Relaxed structures: Pm-3n Nb3Ge(110) on Pm-3m TmTl(110)

1 cell of Nb3Ge(110) on 2 of TmTl(110), with [001] along [1-10]; the film is strained by +2.1% and +2.1% in the plane and −1.6% along its normal. The learned potential PET-MAD placed the film on the substrate, for up to three pairs of terminations. DFT then relaxed up to 6 Å on each side of the interface, with the rest of the substrate held and the rest of the film rigid, and the same atoms of each slab alone.

The interface (8 Ge, 24 Nb, 10 Tl and 10 Tm atoms), relaxed in r2SCAN+rVV10:
52
Lattice="0 5.243 0 -7.4147 0 0 0 0 40.32" pbc="T T F"
Tl -5.569 2.63 7.136
Tl -1.862 2.63 7.136
Tm -3.715 0.01 7.236
Tm -0.008 0.01 7.236
Tl -5.563 0.009 9.943
Tl -1.856 0.009 9.943
Tm -3.711 2.627 9.962
Tm -0.004 2.627 9.962
Tm -3.707 0 12.641
Tm 0 0 12.641
Tl -5.561 2.622 12.641
Tl -1.854 2.622 12.641
Tm -0.035 2.428 15.242
Tl -5.484 5.039 15.178
Tl -1.944 5.011 15.328
Tm -3.652 2.402 15.53
Tm -7.364 4.972 17.689
Tl -5.668 2.342 17.932
Tm -3.806 4.971 18.231
Tl -1.421 2.345 18.506
Nb -3.828 2.35 20.134
Nb -1.569 4.956 20.149
Nb -6.444 0.945 20.788
Nb -6.457 3.641 20.778
Nb -3.646 4.926 21.618
Nb -1.869 2.305 21.697
Ge -4.64 2.297 22.709
Ge -0.85 4.919 22.735
Nb -0.002 2.297 23.488
Nb -5.521 4.917 23.471
Nb -2.752 0.99 24.426
Nb -2.748 3.601 24.424
Nb -5.536 2.292 25.292
Nb -7.377 4.914 25.298
Ge -0.894 2.293 26.175
Ge -4.602 4.916 26.176
Nb -3.67 2.295 27.055
Nb -1.832 4.914 27.058
Nb -6.456 0.987 27.962
Nb -6.455 3.608 27.961
Nb -1.842 2.295 28.894
Nb -3.657 4.917 28.899
Ge -4.581 2.297 29.735
Ge -0.92 4.917 29.736
Nb -7.269 2.296 30.611
Nb -5.647 4.918 30.61
Nb -2.751 0.991 31.542
Nb -2.747 3.611 31.545
Nb -5.403 2.3 32.46
Nb -0.093 4.924 32.463
Ge -0.831 2.306 33.07
Ge -4.676 4.922 33.069

The strained slab of Pm-3n Nb3Ge(110) alone (8 Ge and 24 Nb atoms), relaxed in r2SCAN+rVV10:
32
Lattice="0 5.243 0 -7.4147 0 0 0 0 26.88" pbc="T T F"
Nb -3.884 2.274 6.972
Nb -1.512 4.895 6.972
Nb -6.404 0.965 7.89
Nb -6.406 3.586 7.89
Nb -1.866 2.274 8.452
Nb -3.529 4.896 8.453
Ge -4.51 2.275 9.569
Ge -0.885 4.896 9.571
Nb -7.342 2.275 10.324
Nb -5.468 4.896 10.323
Nb -2.698 0.964 11.288
Nb -2.697 3.585 11.288
Nb -5.485 2.274 12.154
Nb -7.326 4.895 12.16
Ge -0.842 2.275 13.038
Ge -4.551 4.897 13.038
Nb -3.618 2.276 13.918
Nb -1.78 4.895 13.92
Nb -6.404 0.968 14.825
Nb -6.403 3.589 14.824
Nb -1.79 2.276 15.757
Nb -3.606 4.899 15.761
Ge -4.53 2.278 16.597
Ge -0.868 4.899 16.598
Nb -7.218 2.277 17.474
Nb -5.595 4.899 17.472
Nb -2.699 0.973 18.405
Nb -2.696 3.592 18.407
Nb -5.351 2.281 19.323
Nb -0.042 4.906 19.325
Ge -0.78 2.288 19.932
Ge -4.624 4.904 19.932

The interface (8 Ge, 24 Nb, 10 Tl and 10 Tm atoms), relaxed in r2SCAN+rVV10:
52
Lattice="0 5.243 0 -7.4147 0 0 0 0 40.32" pbc="T T F"
Tl -5.569 2.63 6.828
Tl -1.862 2.63 6.828
Tm -3.715 0.01 6.927
Tm -0.008 0.01 6.927
Tl -5.563 0.009 9.634
Tl -1.856 0.009 9.634
Tm -3.711 2.627 9.653
Tm -0.004 2.627 9.653
Tm -3.707 0 12.332
Tm 0 0 12.332
Tl -5.561 2.622 12.332
Tl -1.854 2.622 12.332
Tm -3.719 2.625 14.898
Tl -1.769 5.233 15.026
Tl -5.65 0.003 15.078
Tm -7.286 2.62 15.064
Tl -1.832 2.605 17.395
Tm -3.837 5.225 17.474
Tm -7.352 5.237 18.01
Tl -5.69 2.64 18.963
Ge -2.214 0.186 19.708
Nb -2.845 2.813 20.207
Nb -5.098 0.028 20.319
Nb -0.271 1.479 21.257
Nb -0.302 4.133 21.254
Nb -4.836 2.809 21.988
Nb -3.158 0.216 22.141
Ge -5.853 0.185 23.009
Ge -2.172 2.813 22.973
Nb -1.205 0.179 23.826
Nb -6.772 2.799 23.793
Nb -4.002 1.51 24.75
Nb -4 4.123 24.744
Nb -6.799 0.201 25.642
Nb -1.225 2.822 25.648
Ge -2.157 0.202 26.526
Ge -5.865 2.824 26.526
Nb -4.933 0.204 27.405
Nb -3.095 2.823 27.408
Nb -0.31 1.513 28.285
Nb -0.307 4.139 28.284
Nb -4.91 2.824 29.244
Nb -3.063 0.205 29.264
Ge -5.877 0.204 30.029
Ge -2.169 2.826 30.033
Nb -6.903 2.827 30.931
Nb -1.134 0.206 31.125
Nb -4.044 1.531 31.8
Nb -4.051 4.131 31.8
Nb -6.51 0.204 32.747
Nb -1.273 2.839 32.652
Ge -5.926 2.829 33.391

The strained slab of Pm-3n Nb3Ge(110) alone (8 Ge and 24 Nb atoms), relaxed in r2SCAN+rVV10:
32
Lattice="0 5.243 0 -7.4147 0 0 0 0 26.88" pbc="T T F"
Ge -2.163 0.192 6.545
Nb -2.77 2.812 7.24
Nb -4.971 0.195 7.342
Nb -0.323 1.492 8.184
Nb -0.32 4.13 8.183
Nb -4.846 2.81 8.87
Nb -3.193 0.189 9.024
Ge -5.872 0.189 9.943
Ge -2.183 2.811 9.916
Nb -1.236 0.19 10.734
Nb -6.777 2.811 10.717
Nb -4.013 1.505 11.68
Nb -4.014 4.115 11.68
Nb -6.803 0.187 12.556
Nb -1.229 2.808 12.563
Ge -2.16 0.188 13.44
Ge -5.869 2.81 13.44
Nb -4.936 0.19 14.32
Nb -3.098 2.809 14.322
Nb -0.314 1.499 15.2
Nb -0.311 4.125 15.198
Nb -3.067 0.191 16.179
Nb -4.914 2.81 16.158
Ge -5.881 0.19 16.944
Ge -2.173 2.812 16.948
Nb -6.907 2.813 17.845
Nb -1.138 0.192 18.04
Nb -4.048 1.517 18.714
Nb -4.055 4.117 18.714
Nb -1.277 2.825 19.566
Nb -6.514 0.19 19.661
Ge -5.929 2.815 20.305

The interface (8 Ge, 24 Nb, 10 Tl and 10 Tm atoms), relaxed in r2SCAN+rVV10:
52
Lattice="0 5.243 0 -7.4147 0 0 0 0 40.32" pbc="T T F"
Tl -5.569 2.63 7.114
Tl -1.862 2.63 7.114
Tm -3.715 0.01 7.213
Tm -0.008 0.01 7.213
Tl -5.563 0.009 9.92
Tl -1.856 0.009 9.92
Tm -3.711 2.627 9.94
Tm -0.004 2.627 9.94
Tm -3.707 0 12.618
Tm 0 0 12.618
Tl -5.561 2.622 12.618
Tl -1.854 2.622 12.618
Tm -3.705 2.511 15.223
Tl -5.601 5.139 15.256
Tl -1.81 5.097 15.279
Tm -7.411 2.506 15.365
Tl -5.588 2.232 17.845
Tl -1.836 2.484 17.845
Tm -3.716 4.987 17.972
Tm -7.412 4.977 18.549
Ge -2.045 0.939 20.188
Ge -5.392 3.727 20.195
Nb -4.864 1.061 20.712
Nb -2.575 3.6 20.715
Nb -0.011 2.327 21.691
Nb -0.014 4.948 21.76
Nb -2.897 1.008 22.642
Nb -4.538 3.644 22.643
Ge -5.578 1.01 23.497
Ge -1.857 3.64 23.499
Nb -0.922 1.017 24.339
Nb -6.516 3.633 24.337
Nb -3.717 2.325 25.267
Nb -3.718 4.947 25.268
Nb -6.506 1.01 26.171
Nb -0.932 3.631 26.177
Ge -1.863 1.011 27.054
Ge -5.572 3.633 27.054
Nb -4.639 1.013 27.934
Nb -2.801 3.632 27.936
Nb -0.011 2.324 28.822
Nb -0.01 4.946 28.821
Nb -2.775 1.012 29.783
Nb -4.66 3.633 29.786
Ge -5.583 1.011 30.519
Ge -1.854 3.635 30.519
Nb -0.839 1.015 31.647
Nb -6.598 3.634 31.644
Nb -3.717 2.327 32.24
Nb -3.721 4.948 32.239
Nb -6.3 1.009 33.144
Nb -1.138 3.639 33.145

The strained slab of Pm-3n Nb3Ge(110) alone (8 Ge and 24 Nb atoms), relaxed in r2SCAN+rVV10:
32
Lattice="0 5.243 0 -7.4147 0 0 0 0 26.88" pbc="T T F"
Ge -2.031 1.002 6.97
Ge -5.396 3.623 6.97
Nb -4.752 1.001 7.564
Nb -2.676 3.623 7.564
Nb -0.007 2.31 8.395
Nb -0.008 4.932 8.398
Nb -2.909 0.998 9.444
Nb -4.52 3.619 9.444
Ge -5.604 0.999 10.287
Ge -1.824 3.621 10.288
Nb -0.918 1 11.12
Nb -6.51 3.621 11.12
Nb -3.713 2.309 12.056
Nb -3.714 4.932 12.057
Nb -6.502 0.994 12.959
Nb -0.928 3.615 12.965
Ge -1.859 0.995 13.842
Ge -5.568 3.618 13.843
Nb -4.636 0.997 14.722
Nb -2.797 3.616 14.725
Nb -0.008 2.308 15.61
Nb -0.006 4.93 15.61
Nb -2.771 0.997 16.571
Nb -4.657 3.617 16.575
Ge -5.579 0.995 17.308
Ge -1.85 3.619 17.308
Nb -0.835 0.999 18.435
Nb -6.594 3.619 18.433
Nb -3.713 2.311 19.028
Nb -3.717 4.932 19.027
Nb -6.296 0.993 19.932
Nb -1.134 3.623 19.934
